Relaxed surfaces of CaBi2Te4 (R-3m)

Miller indices refer to the conventional cell with roughly a = 4.4 Å, c = 44.1 Å. A slab's termination, or an adsorbate's site, needn't be the most stable one. Unless it was free, the lattice is the bulk crystal's, which may come from another functional.

A (0001) slab (2 Bi, 1 Ca and 4 Te atoms), relaxed in r2SCAN:
7
Lattice="4.4476 0 0 -2.2238 3.8517 0 0 0 26.2437" pbc="T T F"
Te 0 0 7.526
Bi 0 2.568 9.189
Te 2.224 1.284 11.271
Ca 0 0 13.122
Te 0 2.568 14.973
Bi 2.224 1.284 17.055
Te 0 0 18.718
